Relaxed structures from a DFT study of the reaction O-H* + SiMe3(OMe) → O-SiMe3* + MeOH (first ligand exchange) on amorphous SiO2 with 4.1 OH per nm²

They can include metastable forms and reference structures, such as a clean host or a free molecule. Learned potentials proposed many of the starting structures, and made any amorphous part.

A slab (C3H20O60Si30), relaxed in r2SCAN+rVV10 with the first 34 atoms held:
113
Lattice="12.0481 0 0 -0.1842 12.0409 0 0 0 27.5" pbc="T T F"
H 6.495 8.504 6
H 1.397 2.37 6.221
H 5.891 4.253 6.189
H 11.44 11.547 6.236
O 0.269 11.59 6.618
O 0.771 2.226 6.933
O 8.161 3.645 7.092
H 10.634 4.226 7.212
Si 6.606 3.958 7.436
Si 6.571 8.685 7.449
Si 0.771 0.764 7.654
O 7.192 10.182 7.744
H 2.94 4.14 7.884
Si 9.444 3.98 8.027
O 5.941 2.668 8.148
O 7.549 7.546 8.092
O 5.076 8.57 8.086
O 2.237 0.405 8.21
O 6.488 5.182 8.481
O 9.145 0.083 8.704
O 11.695 0.874 8.784
O 9.067 5.368 8.81
O 3.884 10.753 8.875
O 9.703 2.679 8.951
Si 7.654 6.183 8.968
Si 7.948 10.878 9
Si 3.326 0.06 9.346
Si 10.2 1.178 9.301
Si 4.285 9.267 9.312
O 8.806 9.659 9.647
O 2.968 8.441 9.835
O 6.863 11.426 10.101
O 5.329 9.28 10.562
O 2.308 11.819 10.685
Si 3.014 4.294 9.331
O 3.001 5.889 9.47
O 4.471 1.165 9.662
Si 5.368 2.515 9.672
O 4.385 3.748 9.988
O 1.806 3.587 10.155
O 7.32 6.418 10.536
Si 2.848 7.023 10.578
O 6.529 2.624 10.816
O 10.358 1.093 10.901
Si 9.202 9.468 11.211
O 1.407 6.796 11.295
O 10.696 9.978 11.476
O 11.732 3.276 11.568
O 4.133 7.032 11.581
Si 1.301 3.311 11.671
O 9.003 7.955 11.711
Si 7.115 11.488 11.705
O 9.049 3.178 11.776
Si 10.455 2.355 11.921
Si 4.962 8.404 11.912
O 7.973 0.86 12.031
Si 7.616 2.433 12.012
Si 7.655 7.083 11.965
Si 2.011 0.282 12.14
O 8.187 10.359 12.098
O 1.952 1.916 12.222
O 0.337 11.78 12.371
O 6.408 8.001 12.488
O 1.701 4.575 12.643
O 5.875 11.326 12.732
Si 1.186 6.123 12.76
O 3.968 9.265 12.847
Si 11.434 10.558 12.79
O 7.936 6.054 13.172
O 0.253 9.305 13.334
O 2.768 11.635 13.273
O 10.725 1.809 13.408
O 11.726 6.131 13.379
O 7.154 2.752 13.53
O 1.974 7.17 13.735
O 10.355 11.19 13.842
Si 3.378 10.286 13.955
Si 1.183 8.463 14.365
Si 5.964 11.284 14.385
Si 10.324 0.654 14.471
H 8.033 10.436 14.557
Si 8.235 6.479 14.727
O 9.701 7.208 14.742
O 8.77 0.915 14.818
Si 7.419 1.844 14.881
H 0.509 3.288 14.902
Si 11.193 6.635 14.851
O 2.288 9.513 14.884
O 7.136 10.261 14.868
O 4.579 10.688 14.938
O 6.247 0.734 14.96
H 1.934 2.294 15.091
H 7.035 8.362 15.132
O 7.108 7.422 15.36
O 0.15 7.79 15.423
O 8.351 5.134 15.637
C 1.156 2.821 15.651
O 11.257 0.748 15.759
O 11.096 5.381 15.891
H 11.848 4.797 16.024
H 9.255 4.98 15.958
H 7.571 3.705 16.057
O 7.372 2.756 16.187
H 1.666 3.6 16.227
Si 0.193 1.643 16.741
H 1.731 11.924 16.87
H 10.389 3.143 17.432
C 1.338 0.461 17.596
C 11.158 2.559 17.943
H 2.048 0.987 18.238
H 0.598 11.797 18.217
H 10.639 1.855 18.598
H 11.732 3.239 18.577

A slab (C3H20O60Si30), relaxed in r2SCAN+rVV10 with the first 34 atoms held:
113
Lattice="12.0481 0 0 -0.1842 12.0409 0 0 0 27.5" pbc="T T F"
H 6.495 8.504 6
H 1.397 2.37 6.221
H 5.891 4.253 6.189
H 11.44 11.547 6.236
O 0.269 11.59 6.618
O 0.771 2.226 6.933
O 8.161 3.645 7.092
H 10.634 4.226 7.212
Si 6.606 3.958 7.436
Si 6.571 8.685 7.449
Si 0.771 0.764 7.654
O 7.192 10.182 7.744
H 2.94 4.14 7.884
Si 9.444 3.98 8.027
O 5.941 2.668 8.148
O 7.549 7.546 8.092
O 5.076 8.57 8.086
O 2.237 0.405 8.21
O 6.488 5.182 8.481
O 9.145 0.083 8.704
O 11.695 0.874 8.784
O 9.067 5.368 8.81
O 3.884 10.753 8.875
O 9.703 2.679 8.951
Si 7.654 6.183 8.968
Si 7.948 10.878 9
Si 3.326 0.06 9.346
Si 10.2 1.178 9.301
Si 4.285 9.267 9.312
O 8.806 9.659 9.647
O 2.968 8.441 9.835
O 6.863 11.426 10.101
O 5.329 9.28 10.562
O 2.308 11.819 10.685
Si 3.011 4.293 9.332
O 2.998 5.888 9.47
O 4.472 1.165 9.662
Si 5.367 2.516 9.671
O 4.384 3.748 9.987
O 1.805 3.583 10.154
O 7.317 6.42 10.534
Si 2.848 7.023 10.578
O 6.53 2.626 10.813
O 10.356 1.095 10.902
Si 9.2 9.466 11.211
O 1.408 6.803 11.295
O 10.694 9.979 11.475
O 11.732 3.274 11.564
O 4.136 7.03 11.578
Si 1.3 3.31 11.672
O 8.999 7.955 11.712
Si 7.113 11.489 11.704
O 9.049 3.176 11.789
Si 10.457 2.355 11.923
Si 4.962 8.402 11.911
O 7.973 0.86 12.025
Si 7.613 2.432 12.012
Si 7.653 7.08 11.964
Si 2.012 0.283 12.141
O 8.187 10.36 12.102
O 1.952 1.916 12.222
O 0.334 11.784 12.362
O 6.408 8 12.492
O 1.697 4.577 12.637
O 5.875 11.326 12.732
Si 1.178 6.122 12.756
O 3.969 9.261 12.848
Si 11.444 10.555 12.782
O 7.934 6.043 13.163
O 0.271 9.307 13.317
O 2.764 11.625 13.27
O 10.736 1.804 13.411
O 11.715 6.152 13.356
O 7.137 2.742 13.527
O 1.972 7.158 13.741
O 10.369 11.177 13.851
Si 3.374 10.281 13.956
Si 1.184 8.458 14.359
H 8 10.36 14.437
Si 5.961 11.274 14.384
Si 10.309 0.649 14.451
Si 8.251 6.453 14.718
O 9.703 7.202 14.723
O 8.754 0.898 14.789
Si 11.199 6.625 14.847
Si 7.407 1.833 14.875
O 2.288 9.503 14.885
O 7.137 10.248 14.855
O 4.577 10.679 14.939
O 6.24 0.721 14.97
H 7.017 8.305 15.142
H 0.786 2.883 15.206
H 2.012 4.15 15.387
O 7.116 7.37 15.377
O 0.137 7.806 15.414
O 8.4 5.098 15.611
O 11.259 0.849 15.747
C 1.307 3.514 15.928
H 9.316 4.949 15.902
O 11.182 5.373 15.859
H 7.612 3.684 16.059
O 7.38 2.742 16.185
H 11.215 0.204 16.454
H 1.896 2.854 16.572
Si 0.112 4.519 16.929
H 10.387 2.826 17.261
H 1.687 6.365 17.431
C 10.967 3.488 17.908
C 1.001 5.742 18.008
H 10.271 4.119 18.467
H 0.302 6.404 18.523
H 11.493 2.859 18.63
H 1.589 5.221 18.768
